Relaxed point defects in Ba4HfTi3O12 (I4mm)

Each is one defect in a periodic cell, named by the atoms that it adds and removes. Nearby atoms may have rearranged, and its site needn't be the most stable one. Unless it was free, the lattice is the bulk crystal's, which may come from another functional.

One O vacancy (Ba16Hf4O47Ti12, charge +2), loosely relaxed in r2SCAN:
79
Lattice="-8.0614 8.0614 0 8.0614 8.0614 0 0 8.0614 -8.185" pbc="T T T"
Ba 6.047 14.124 -8.159
Ba -2.035 14.154 -8.173
Ba -2.012 18.125 -8.16
Ba 6.023 18.091 -8.168
O -0.008 20.152 -8.152
O -4.034 12.091 -8.075
O 4.015 12.091 -8.082
Ba -6.009 14.134 -8.147
Ba 2.055 14.137 -8.148
O -4.041 16.125 -8.059
O 4.019 16.118 -8.059
Ba -6.002 18.11 -8.143
Ba 2.051 18.116 -8.148
O -0.044 10.179 -6.188
O -0.044 14.002 -6.187
Ti -4.021 16.134 -6.2
Ti 4.039 16.119 -6.2
Ti 0.105 20.153 -6.204
O -2.079 8.064 -6.069
Hf 0 8.069 -6.104
O 2.055 8.067 -6.07
O -4.035 10.085 -6.08
O 4.012 10.076 -6.075
Ti -3.908 12.096 -6.121
O -2.013 12.092 -6.141
O 1.891 12.091 -6.149
Ti 4.134 12.096 -6.119
O 5.986 12.092 -6.105
O -4.034 14.094 -6.08
O 4.011 14.103 -6.075
O 8.033 14.052 -6.112
O -2.079 16.117 -6.069
Hf 0 16.113 -6.105
O 2.055 16.114 -6.069
O -0.029 18.192 -6.11
O 1.942 20.153 -6.115
Ti 0.062 12.091 -5.809
Ba -2.023 6.069 -4.088
Ba -5.998 10.054 -4.096
O -4.045 12.091 -4.089
O 4.028 12.091 -4.078
O 8.048 12.092 -4.099
Ba -5.999 14.133 -4.094
Ba -2.025 18.118 -4.089
O -4.04 8.062 -3.971
O -0.016 8.066 -4.001
O 4.022 8.058 -3.972
Ba -2.023 10.059 -4.033
Ba 2.065 10.055 -4.04
O 0.012 12.089 -4.016
Ba -2.023 14.126 -4.034
Ba 2.065 14.131 -4.041
O -0.016 16.113 -3.998
Ti 0.005 4.039 -2.306
Ti -3.938 8.064 -2.114
Ti 4.122 8.056 -2.115
O -0.016 2.064 -1.961
O -0.016 5.971 -1.96
O -4.056 6.098 -1.974
O 3.996 6.097 -1.976
O -2.071 8.059 -1.994
Ti 0.092 8.09 -2.003
O 1.948 8.053 -1.994
O 5.99 8.058 -1.993
O -4.065 10.021 -1.976
O 4.005 10.02 -1.974
O -0.009 10.076 -1.992
Hf -4.036 12.09 -2.006
O -1.97 12.088 -1.997
O 1.953 12.088 -1.985
Hf 4.044 12.09 -2.005
O -0.01 14.084 -1.99
Ti 0.091 16.137 -2.002
O 1.946 16.127 -1.993
O -1.924 4.021 -1.918
O 1.904 4.022 -1.921
Ti 0.015 12.115 -1.906
O -0.015 8.055 -0.008
O 8.047 8.063 -0.009

One Ba vacancy (Ba15Hf4O48Ti12, charge -2), loosely relaxed in r2SCAN:
79
Lattice="-8.0614 8.0614 0 8.0614 8.0614 0 0 8.0614 -8.185" pbc="T T T"
Ba -1.966 10.083 -8.173
Ba -6.032 14.137 -8.168
Ba -1.986 14.103 -8.169
Ba 2.023 14.073 -8.16
O -0.015 16.122 -8.168
Ba 2.019 18.141 -8.155
Ba -1.993 22.164 -8.176
O -4.051 12.092 -8.081
O -0.028 12.122 -8.095
O 4.062 12.13 -8.068
O -4.005 16.089 -8.08
O 4.014 16.127 -8.063
O -0.022 20.152 -8.052
Ti 0.154 12.05 -6.276
Ti -4.06 16.156 -6.269
Ti 4.089 12.017 -6.151
Ti 4.049 16.09 -6.209
Ti 0.078 20.162 -6.206
O -0.029 6.01 -6.068
O -2.06 8.081 -6.087
Hf 0.047 8.105 -6.149
O -4.047 10.093 -6.077
O 4.063 10.084 -6.05
Ti -3.931 12.095 -6.105
O -2.074 12.092 -6.089
O 1.994 12.128 -6.056
O 5.981 12.095 -6.071
O -0.022 14.044 -6.07
O -4.044 14.1 -6.09
O 4.023 14.147 -6.079
O -2.087 16.121 -6.076
Hf -0.008 16.109 -6.09
O 2.053 16.133 -6.074
O -0.037 18.191 -6.057
O 1.945 20.156 -6.072
O 2.073 8.024 -6.04
O -0.055 10.149 -6.032
Ba -2 6.048 -4.079
Ba -6.015 10.072 -4.068
Ba -2.002 10.078 -4.068
Ba 2.036 10.075 -4.096
Ba 6.055 10.064 -4.065
O -4.044 12.094 -4.072
O 4.013 12.088 -4.076
Ba -6.018 14.107 -4.083
Ba -2.011 14.109 -4.065
Ba 2.035 14.108 -4.084
O -0.024 4.032 -3.961
O -4.038 8.055 -3.971
O -0.004 8.072 -4.003
O 4.014 8.063 -3.953
O -0.007 12.089 -3.964
O -0.016 16.117 -3.99
Ti 0.037 3.989 -2.094
Ti 4.124 8.048 -2.115
Ti -3.956 8.087 -2.109
Ti -0.004 12.117 -2.124
O -1.976 4.027 -1.974
O 1.941 4.077 -2.036
O -4.062 6.094 -1.968
O -0.02 6.068 -1.993
O 3.996 6.088 -1.96
Ti 0.083 8.049 -2.031
O -2.073 8.052 -1.989
O 1.954 8.06 -1.979
O 5.982 8.061 -1.979
O -4.015 10.013 -2.021
O 3.998 10.022 -1.961
O -0.021 10.067 -1.985
O 8.019 10.071 -2.039
Hf -4.073 12.043 -1.96
O -1.989 12.088 -1.98
O 1.949 12.084 -1.972
Hf 4.033 12.093 -2.011
O -0.011 14.084 -1.989
O 1.969 16.086 -2.033
Ti 0.144 16.188 -1.975
Ba -2.009 10.069 0
O -0.039 16.089 -0.012

One Hf vacancy (Ba16Hf3O48Ti12, charge -4), relaxed in r2SCAN:
79
Lattice="-8.0614 8.0614 0 8.0614 8.0614 0 0 8.0614 -8.185" pbc="T T T"
Ba -1.996 14.108 -8.164
Ba 2.027 14.11 -8.157
Ba -1.996 18.137 -8.164
Ba 2.027 18.135 -8.158
Ba -1.897 9.984 -8.075
Ba 1.939 9.978 -8.072
O -4.045 12.09 -8.085
O -0.003 12.112 -8.1
O 4.016 12.091 -8.085
Ba -6.123 14.206 -8.073
Ba 6.165 14.199 -8.075
O -4.02 16.122 -8.099
O -0.026 16.121 -8.142
O 4.001 16.122 -8.101
O -0.003 20.131 -8.1
Ti 0.088 12.076 -6.215
Ti -4.05 16.125 -6.22
Ti 4.052 16.125 -6.221
Ti 0.088 20.168 -6.215
O -4.065 10.097 -6.088
O 4.038 10.101 -6.091
O -0.03 10.292 -6.06
O -6.064 12.065 -6.09
Ti -3.957 12.091 -6.115
O -2.081 12.107 -6.089
O 1.997 12.117 -6.091
Ti 4.104 12.095 -6.115
O 5.98 12.074 -6.089
O -4.023 14.079 -6.091
O 3.997 14.083 -6.088
O -5.84 16.121 -6.064
O -2.063 16.12 -6.052
Hf -0.008 16.121 -6.086
O 2.036 16.12 -6.053
O 5.829 16.121 -6.064
O -0.03 21.952 -6.059
O -0.036 14.071 -6.049
O -0.036 18.172 -6.049
Ba -1.903 6.138 -4.174
Ba 1.941 6.138 -4.18
Ba -1.903 9.984 -4.174
Ba 1.941 9.984 -4.18
Ba -6.026 10.078 -4.076
Ba 6.055 10.083 -4.068
O -4.044 12.092 -4.078
O 4.016 12.09 -4.078
Ba -2.006 14.101 -4.068
Ba 2.035 14.106 -4.076
O -0.004 4.022 -3.96
O -4.046 8.06 -3.96
O 4.028 8.06 -3.958
O -0.004 12.098 -3.959
O -0.025 16.121 -4.016
O -0.02 8.06 -3.792
Ti 0.013 4.036 -2.102
Ti -3.953 8.06 -2.105
Ti 4.102 8.06 -2.1
Ti 0.013 12.09 -2.102
O -0.005 2.038 -2.021
O -1.975 4.027 -1.975
O 1.959 4.028 -1.974
O -0.008 6.022 -1.954
O -4.064 6.096 -1.962
O 4.006 6.093 -1.969
O -2.081 8.06 -1.961
Ti 0.093 8.064 -2.011
O 5.98 8.06 -2.017
O -4.063 10.025 -1.961
O 4.006 10.027 -1.969
O -0.008 10.096 -1.953
Hf -4.026 12.091 -2.01
O -1.975 12.093 -1.974
O 1.959 12.092 -1.973
Hf 4.036 12.091 -2.01
O -0.005 14.081 -2.02
Ti 0.092 16.125 -1.999
O 1.995 16.122 -2.026
O 1.995 8.06 -1.949
O -0.019 16.122 -0.199

One Hf vacancy (Ba16Hf3O48Ti12, charge -3, atomic moments summing to 0.9 μB), relaxed in r2SCAN:
79
Lattice="-8.0614 8.0614 0 8.0614 8.0614 0 0 8.0614 -8.185" pbc="T T T"
Ba -1.994 14.111 -8.183
Ba 2.021 14.114 -8.176
Ba -1.994 18.134 -8.182
Ba 2.022 18.131 -8.176
Ba -1.897 9.981 -8.096
Ba 1.934 9.976 -8.094
O -4.045 12.09 -8.079
O -0.002 12.113 -8.096
O 4.016 12.091 -8.079
Ba -6.128 14.208 -8.094
Ba 6.165 14.203 -8.096
O -4.017 16.122 -8.094
O -0.026 16.121 -8.139
O 4 16.122 -8.097
O -0.002 20.13 -8.095
Ti 0.081 12.082 -6.218
Ti -4.038 16.124 -6.224
Ti 4.044 16.125 -6.225
Ti 0.081 20.161 -6.218
O -4.065 10.096 -6.088
O 4.041 10.097 -6.091
O -0.032 10.294 -6.058
O -6.059 12.068 -6.091
Ti -3.966 12.086 -6.116
O -2.081 12.111 -6.091
O 2.002 12.113 -6.092
Ti 4.095 12.1 -6.116
O 5.98 12.07 -6.091
O -4.021 14.083 -6.091
O 3.997 14.084 -6.088
O -5.835 16.121 -6.059
O -2.062 16.12 -6.051
Hf -0.005 16.121 -6.085
O 2.04 16.12 -6.052
O 5.826 16.121 -6.062
O -0.032 21.949 -6.058
O -0.034 14.069 -6.049
O -0.034 18.173 -6.049
Ba -1.9 6.139 -4.152
Ba 1.94 6.139 -4.153
Ba -1.9 9.983 -4.152
Ba 1.94 9.984 -4.153
Ba -6.03 10.075 -4.056
O -4.045 12.092 -4.084
O 4.016 12.09 -4.084
Ba 2.032 14.109 -4.056
O -0.003 4.022 -3.962
O -4.046 8.06 -3.962
O 4.03 8.06 -3.96
Ba 6.061 10.081 -4.048
O -0.003 12.098 -3.962
Ba -2 14.102 -4.048
O -0.024 16.121 -4.018
O -0.019 8.06 -3.791
Ti 0.013 4.037 -2.106
Ti -3.956 8.06 -2.108
Ti 4.1 8.06 -2.103
Ti 0.014 12.09 -2.105
O -0.004 2.038 -2.021
O -1.974 4.028 -1.975
O 1.96 4.028 -1.973
O -0.007 6.022 -1.955
O -4.063 6.096 -1.962
O 4.007 6.093 -1.969
O -2.081 8.06 -1.962
Ti 0.089 8.064 -2.008
O 1.995 8.06 -1.951
O 5.98 8.06 -2.018
O -4.062 10.025 -1.961
O 4.008 10.028 -1.969
O -0.007 10.096 -1.954
Hf -4.025 12.09 -2.011
O -1.974 12.092 -1.974
O 1.96 12.092 -1.972
Hf 4.036 12.092 -2.011
O -0.004 14.081 -2.02
Ti 0.09 16.125 -1.999
O 1.995 16.122 -2.027
O -0.019 16.122 -0.2

One Ti vacancy (Ba16Hf4O48Ti11, charge -4), loosely relaxed in r2SCAN:
79
Lattice="-8.0614 8.0614 0 8.0614 8.0614 0 0 8.0614 -8.185" pbc="T T T"
Ba 6.058 14.102 -8.157
Ba -1.999 18.142 -8.156
Ba -1.911 10.174 -8.062
Ba 1.92 10.182 -8.057
O -4.064 12.09 -8.106
O 4.065 12.089 -8.104
Ba -1.914 14.009 -8.062
Ba 1.923 14.003 -8.056
Ba -6.045 14.097 -8.147
O -4.047 16.12 -8.062
O 4.015 16.125 -8.062
Ba 2.013 18.147 -8.145
O -0.003 20.152 -8.079
Ti -4.029 16.124 -6.218
Ti 4.032 16.121 -6.219
Hf -0.002 8.064 -6.092
O 0.004 9.989 -6.093
O -4.067 10.051 -6.075
O -6.082 12.09 -6.086
Ti -4.028 12.093 -6.104
O -2.249 12.09 -6.094
O 2.259 12.09 -6.095
Ti 4.04 12.093 -6.102
O -4.068 14.129 -6.076
O 4.065 14.135 -6.077
O 0.004 14.193 -6.092
O -5.988 16.106 -6.07
O -2.083 16.133 -6.07
Hf -0.001 16.119 -6.093
O 2.073 16.137 -6.069
O 5.978 16.108 -6.071
O -3.996 18.107 -6.077
O -0.001 18.202 -6.084
O -1.967 20.152 -6.09
Ti 0.006 20.152 -6.117
O 0 22.102 -6.085
Ba -1.912 10.168 -4.162
Ba -1.919 14.012 -4.161
O 0 4.03 -4.09
Ba -2.005 6.045 -4.065
Ba 2.029 6.04 -4.065
Ba -6.035 10.082 -4.067
Ba 6.058 10.079 -4.064
Ba 1.939 10.16 -4.149
O -4.055 12.089 -4.065
O 4.056 12.09 -4.068
Ba 1.942 14.023 -4.149
O -4.046 8.06 -3.963
O -0.014 8.051 -3.983
O 4.016 8.061 -3.963
O -0.015 16.127 -3.983
O 0.003 12.09 -3.784
O -1.994 4.029 -2.053
O 1.973 4.029 -2.055
Ti -3.937 8.062 -2.122
Ti 4.124 8.058 -2.122
Ti -0.001 4.036 -2.027
O -4.06 6.097 -1.966
O -0.02 6.079 -2.043
O 3.992 6.099 -1.956
O -6.105 8.056 -1.98
O -2.078 8.059 -1.98
Ti 0.095 8.061 -2.007
O 1.956 8.063 -1.98
O 5.984 8.06 -1.98
O -4.069 10.021 -1.957
O -0.022 10.049 -1.958
O 4.001 10.022 -1.966
Hf -4.035 12.092 -2.002
O -1.992 12.089 -1.957
Ti 0.002 12.096 -2.003
O 1.971 12.09 -1.95
Hf 4.026 12.091 -2.001
O -0.022 14.128 -1.958
Ti 0.095 16.129 -2.006
O -0.019 18.098 -2.044
O 0.001 4.029 -0.236
O -0.014 8.072 -0.005
O -0.014 16.107 -0.004

One Ti vacancy (Ba16Hf4O48Ti11, charge -3, atomic moments summing to 0.9 μB), relaxed in r2SCAN:
79
Lattice="-8.0614 8.0614 0 8.0614 8.0614 0 0 8.0614 -8.185" pbc="T T T"
Ba -6.051 14.105 -8.161
Ba -2.001 18.142 -8.169
Ba 2.011 18.14 -8.162
Ba -2.001 22.164 -8.168
Ba -1.914 10.166 -8.091
Ba 1.921 10.176 -8.071
O -4.064 12.091 -8.103
O 4.062 12.091 -8.102
Ba -1.915 14.017 -8.091
Ba 1.921 14.008 -8.071
O -4.045 16.12 -8.056
O 4.016 16.123 -8.056
O -0.001 20.15 -8.075
Ti -4.028 16.127 -6.221
Ti 4.034 16.119 -6.221
Hf -0.001 8.056 -6.094
O 0.002 9.991 -6.09
O -4.065 10.056 -6.074
O 4.069 10.052 -6.076
O -6.082 12.09 -6.091
Ti -4.038 12.093 -6.105
O -2.249 12.091 -6.099
O 2.256 12.09 -6.095
Ti 4.04 12.092 -6.101
O -4.065 14.124 -6.075
O 4.069 14.129 -6.076
O 0.002 14.189 -6.09
O -5.984 16.107 -6.065
O -2.084 16.13 -6.068
Hf -0.001 16.125 -6.094
O 2.077 16.136 -6.065
O 5.977 16.112 -6.068
O -0.003 18.201 -6.088
O -1.97 20.152 -6.093
Ti 0.004 20.152 -6.111
O -0.003 22.102 -6.088
Ba -1.998 6.031 -4.051
Ba 6.064 10.09 -4.05
Ba -1.912 10.176 -4.132
Ba 1.942 10.168 -4.131
O -4.056 12.091 -4.069
O 4.056 12.091 -4.07
Ba -1.912 14.007 -4.132
Ba 1.942 14.016 -4.13
O 0.002 20.151 -4.097
Ba 2.02 6.035 -4.049
O -4.043 8.059 -3.967
O -0.016 8.053 -3.986
O 4.019 8.059 -3.967
Ba -6.041 10.087 -4.049
O -0.016 16.127 -3.986
O 0.002 12.09 -3.78
O 1.975 4.029 -2.051
Ti -3.939 8.063 -2.125
Ti 4.122 8.057 -2.125
O -1.992 4.029 -2.05
Ti 0 4.036 -2.031
O -4.06 6.099 -1.968
O -0.02 6.077 -2.044
O 3.993 6.1 -1.959
O -2.078 8.058 -1.985
Ti 0.096 8.063 -2.005
O 1.956 8.061 -1.984
O 5.984 8.06 -1.984
O -4.069 10.02 -1.959
O -0.021 10.046 -1.958
O 4.002 10.02 -1.968
Hf -4.033 12.09 -2.003
O -1.99 12.09 -1.953
Ti 0.002 12.098 -2.001
Hf 4.029 12.091 -2.004
O -0.021 14.13 -1.957
Ti 0.096 16.128 -2.004
O 1.956 16.119 -1.984
O -0.019 18.099 -2.043
O 1.973 12.09 -1.947
O -0.001 4.028 -0.239
O 8.045 8.049 -0.002
O -0.016 8.071 -0.003

One interstitial O atom (Ba16Hf4O49Ti12, charge -2), relaxed in r2SCAN:
81
Lattice="-8.0614 8.0614 0 8.0614 8.0614 0 0 8.0614 -8.185" pbc="T T T"
O 4.016 12.04 -8.116
O -4.044 12.116 -8.114
O 0.013 12.095 -8.099
Ba -6.036 14.12 -8.131
Ba -1.998 14.094 -8.128
Ba 2.072 14.126 -8.117
O -4.048 16.109 -8.117
Ba -6.038 18.082 -8.135
Ba -2.002 18.115 -8.131
Ba 2.071 18.075 -8.123
O 0.011 20.138 -8.102
O 4.156 16.105 -8.032
Ti 0.097 12.036 -6.23
Ti -4.081 16.101 -6.237
Ti 4.404 16.098 -6.179
Ti 0.098 20.179 -6.229
Hf -0.267 8.047 -6.115
O 2.033 8.048 -6.1
O -2.062 9.121 -6.112
O 4.016 10.021 -6.094
O 0.147 10.155 -6.077
Ti -3.956 12.012 -6.118
O -2.059 12.086 -6.097
O 1.972 12.078 -6.099
Ti 4.108 12.131 -6.117
O 6.002 12.067 -6.097
O -7.911 14.002 -6.075
O -0.017 14.045 -6.079
O 3.861 13.96 -6.092
O -4.045 14.141 -6.096
O 6.004 15.024 -6.112
O -2.066 16.109 -6.093
Hf 0.049 16.109 -6.114
O 2.059 16.108 -6.082
O -0.015 18.178 -6.08
O 3.861 18.253 -6.092
O 1.974 20.137 -6.102
Ba 2.033 10.03 -4.137
O 4.014 12.041 -4.077
O -4.051 12.115 -4.08
Ba -6.029 14.109 -4.135
Ba -2 14.083 -4.135
Ba 2.054 14.101 -4.124
Ba -2.007 18.118 -4.14
Ba 2.058 18.093 -4.124
O 0.017 4.005 -3.968
O -3.931 8.046 -4.015
O 4.017 8.047 -3.976
O -0.084 8.059 -4.002
O 0.018 12.101 -3.962
O -0.008 16.122 -3.997
Ba -1.964 5.915 -3.931
Ba -1.973 10.166 -3.933
Ti 0.044 3.925 -2.116
Ti -3.916 8.046 -2.123
Ti 4.133 8.047 -2.141
O 6.005 8.059 -2.064
Ti 0.046 11.998 -2.107
O 0.016 2.049 -2.011
O -1.966 4.032 -1.99
O 1.96 4.039 -1.983
O -4.054 6.093 -2.005
O 0.009 6.094 -1.986
O 4 6.095 -1.98
Ti 0.104 7.968 -2.014
O -2.061 8.061 -1.951
O 1.973 8.058 -2.002
O -4.063 10.009 -2.008
O 3.998 10.008 -1.98
O 0.014 10.116 -1.987
Hf -4.045 12.079 -2.016
O -1.97 12.086 -2.001
O 1.963 12.103 -1.98
Hf 4.018 12.079 -2.015
O 0.01 14.151 -2.014
Ti 0.099 16.027 -2.041
O 1.97 16.118 -2.018
Ba 6.075 10.133 -0.14
Ba -1.981 14.012 -0.139
O 0 8.062 -0.017
O 7.986 8.058 -0.012

One interstitial O atom (Ba16Hf4O49Ti12, charge -1, atomic moments summing to 0.9 μB), relaxed in r2SCAN:
81
Lattice="-8.0614 8.0614 0 8.0614 8.0614 0 0 8.0614 -8.185" pbc="T T T"
Ba 2.051 18.097 -8.151
O -4.038 12.101 -8.108
O 0.01 12.088 -8.093
O 4.023 12.054 -8.11
Ba -6.022 14.109 -8.142
Ba -1.994 14.088 -8.138
Ba 2.052 14.104 -8.144
O -4.044 16.108 -8.101
Ba -6.024 18.094 -8.147
Ba -1.997 18.12 -8.141
O 0.009 20.144 -8.095
O 4.1 16.106 -8.034
Ti 0.101 12.042 -6.229
Ti -4.052 16.1 -6.234
Ti 4.204 16.1 -6.198
Ti 0.102 20.172 -6.229
Hf -0.131 8.048 -6.112
O 2.023 8.048 -6.098
O -2.089 8.983 -6.108
O 4.025 10.03 -6.095
O 0.126 10.145 -6.074
Ti -3.952 12.008 -6.12
O -2.06 12.056 -6.095
O 1.976 12.075 -6.1
Ti 4.111 12.133 -6.12
O 6.002 12.098 -6.096
O -7.932 14.013 -6.072
O -0.01 14.044 -6.079
O 3.869 13.996 -6.098
O -4.037 14.132 -6.096
O 5.975 15.168 -6.105
O -2.057 16.109 -6.094
Hf 0.044 16.109 -6.114
O 2.092 16.107 -6.082
O -0.009 18.178 -6.081
O 3.87 18.218 -6.098
O 1.977 20.14 -6.102
Ba 2.044 10.044 -4.125
O -4.044 12.1 -4.086
O 4.02 12.056 -4.082
Ba -6.018 14.096 -4.124
Ba -1.996 14.076 -4.126
Ba 2.047 14.089 -4.105
Ba -2.003 18.124 -4.131
Ba 2.05 18.106 -4.105
O 0.015 4.009 -3.97
O -3.968 8.046 -4.001
O 4.021 8.047 -3.989
O -0.067 8.059 -4.004
O 0.016 12.096 -3.967
O 0.002 16.121 -4.002
Ba -1.962 5.933 -3.934
Ba -1.97 10.147 -3.934
Ti 4.128 8.046 -2.156
Ti 0.041 3.926 -2.12
Ti -3.921 8.046 -2.124
Ti 0.043 12.002 -2.113
O 0.012 2.047 -2.01
O -1.962 4.031 -1.99
O 1.963 4.036 -1.986
O -4.048 6.091 -1.996
O 0.007 6.092 -1.989
O 4.006 6.095 -1.983
Ti 0.107 7.969 -2.015
O -2.06 8.06 -1.96
O 1.975 8.058 -2.01
O 6 8.058 -2.05
O -4.054 10.011 -1.998
O 4.003 10.008 -1.983
O 0.011 10.117 -1.989
Hf -4.037 12.079 -2.018
O -1.967 12.09 -2
O 1.965 12.102 -1.983
Hf 4.025 12.079 -2.017
O 0.008 14.151 -2.011
Ti 0.103 16.03 -2.042
O 1.969 16.117 -2.007
Ba 6.081 10.12 -0.134
Ba -1.976 14.026 -0.131
O 0.011 8.061 -0.01
O 8 8.057 -0.004

One interstitial Ba atom (Ba17Hf4O48Ti12, charge +2), loosely relaxed in r2SCAN:
81
Lattice="-8.0614 8.0614 0 8.0614 8.0614 0 0 8.0614 -8.185" pbc="T T T"
O -0.001 8.06 -8.177
Ba -6.073 18.062 -8.158
Ba -1.989 18.124 -8.155
Ba -1.986 10.06 -8.146
O 3.94 12.025 -8.089
Ba -6.035 14.102 -8.14
Ba 2.036 14.079 -8.12
O 0.067 16.237 -8.129
O 3.998 16.231 -8.149
Ba 2.067 18.19 -8.142
O 0.043 20.121 -8.098
O -4.055 12.081 -8.018
O 0.023 12.055 -8.01
O -4.114 16.119 -7.974
Ba -2.042 14.071 -7.817
O 3.787 14.283 -6.283
Ti 3.96 16.186 -6.332
O -2.144 19.889 -6.276
Ti 0.155 20.093 -6.275
Ti 3.94 11.811 -6.196
Ti 0.062 12.062 -6.164
O 5.965 16.22 -6.2
O 0.063 22.099 -6.182
Hf 0.025 8.08 -6.087
Ti -3.956 12.017 -6.061
Ti -4.06 16.02 -6.144
Hf 0.013 16.144 -6.063
O 2.05 16.247 -6.055
O 2.038 8.045 -6.002
O 3.918 10.025 -6.045
O -4.047 10.123 -6.044
O -0.004 10.123 -6.023
O 1.994 12.043 -6.044
O -6.075 12.072 -6.049
O -2.043 12.082 -6.031
O -4.045 14.115 -6.021
O 0.013 14.059 -6.039
O -2.072 16.138 -6.044
O 0.002 18.215 -6.005
Ba 5.84 13.923 -5.307
Ba -6.018 10.063 -4.063
Ba 6.064 10.104 -4.063
O -4.054 12.085 -4.067
O 4.092 12.151 -4.084
Ba -1.999 14.085 -4.053
Ba 2.087 14.11 -4.081
Ba 1.994 6.021 -4.03
O 4.036 8.064 -3.974
Ba -2.015 10.015 -4.024
Ba 2.03 10.071 -4.048
O 0.006 12.084 -3.975
O 0.01 16.127 -3.967
O -0.103 4.119 -3.858
O -3.964 7.982 -3.877
O -0.065 8.009 -3.936
Ba -1.774 6.201 -2.691
Ti 4.141 8.091 -2.132
Ti 0.033 12.049 -2.14
O 0.019 2.004 -1.988
Ti 0.076 3.835 -2.026
O 1.95 4.003 -1.973
O 4.007 6.106 -1.966
O -6.104 8.057 -1.976
Ti -4.061 8.129 -2.031
O 6.038 8.061 -2.004
O 2.084 8.197 -1.987
O -4.16 10.046 -1.967
O 4.049 10.042 -2.005
O 0.041 10.111 -1.993
Hf -4.038 12.085 -2.011
O -1.969 12.075 -1.984
O 1.965 12.089 -1.992
Hf 4.021 12.074 -1.977
O 0.001 14.117 -2.006
Ti 0.083 16.038 -2.027
Ti 0.298 8.172 -1.885
O -1.96 3.943 -1.77
O -4.115 6.091 -1.806
O 0.307 6.215 -1.745
O -2.193 8.287 -1.743
Ba -1.97 14.121 -0.231

One interstitial Ba atom (Ba17Hf4O48Ti12, charge +3, atomic moments summing to 0.9 μB), loosely relaxed in r2SCAN:
81
Lattice="-8.0614 8.0614 0 8.0614 8.0614 0 0 8.0614 -8.185" pbc="T T T"
O -0.002 8.058 -8.18
O 4.002 16.228 -8.155
Ba -6.085 18.056 -8.151
Ba -1.99 10.063 -8.148
O 3.945 12.019 -8.085
Ba -6.038 14.103 -8.135
Ba 2.036 14.086 -8.123
O 0.076 16.239 -8.132
Ba -1.995 18.131 -8.136
Ba 2.076 18.195 -8.138
O 0.053 20.119 -8.105
O 0.01 12.046 -8.008
O -4.046 12.08 -8.022
O -4.109 16.119 -7.982
Ba -2.048 14.063 -7.81
O 3.787 14.259 -6.296
Ti 3.962 16.197 -6.347
O -2.106 19.891 -6.301
Ti 0.156 20.097 -6.281
Ti 3.887 11.823 -6.201
Ti 0.034 12.057 -6.165
O 5.959 16.194 -6.189
O 0.047 22.092 -6.18
Hf 0.021 8.069 -6.084
O 3.927 10.036 -6.053
Ti -3.964 12.023 -6.064
O 1.988 12.035 -6.053
O -6.067 12.076 -6.058
Ti -4.059 16.019 -6.147
Hf 0.017 16.145 -6.065
O 2.04 8.043 -6.002
O -4.045 10.109 -6.049
O -0.012 10.116 -6.019
O -2.043 12.078 -6.032
O -4.042 14.108 -6.022
O 0.012 14.055 -6.042
O -2.072 16.137 -6.047
O 2.058 16.232 -6.047
O 0.012 18.212 -6.007
Ba 5.816 13.895 -5.276
Ba -6.025 10.076 -4.075
Ba 2.027 10.072 -4.052
Ba 6.065 10.114 -4.072
O -4.055 12.077 -4.068
O 4.087 12.149 -4.096
Ba -2.001 14.08 -4.055
Ba 2.07 14.103 -4.094
Ba 1.991 6.02 -4.026
O 4.041 8.067 -3.977
Ba -2.02 10.03 -4.029
O 0.007 12.083 -3.972
O 0.011 16.129 -3.964
O -0.097 4.128 -3.854
O -0.08 7.996 -3.927
O -3.947 7.969 -3.847
Ba -1.754 6.248 -2.65
Ti 4.145 8.09 -2.137
Ti 0.033 12.075 -2.142
O 0.015 2.004 -1.987
Ti 0.085 3.842 -2.028
O 1.962 3.983 -1.964
O 4.016 6.105 -1.97
O -6.097 8.061 -1.982
Ti -4.153 8.116 -2.026
O 6.047 8.063 -2.01
O 2.087 8.192 -1.99
O -4.126 10.028 -1.957
O 4.058 10.045 -2.009
O 0.054 10.107 -1.99
Hf -4.03 12.087 -2.016
O -1.962 12.072 -1.979
O 1.969 12.099 -1.996
Hf 4.02 12.081 -1.989
O 0.002 14.12 -2.008
Ti 0.048 16.046 -2.029
Ti 0.307 8.217 -1.873
O -1.959 3.965 -1.8
O -4.1 6.102 -1.805
O 0.316 6.185 -1.729
O -2.149 8.311 -1.719
Ba -1.972 14.121 -0.22
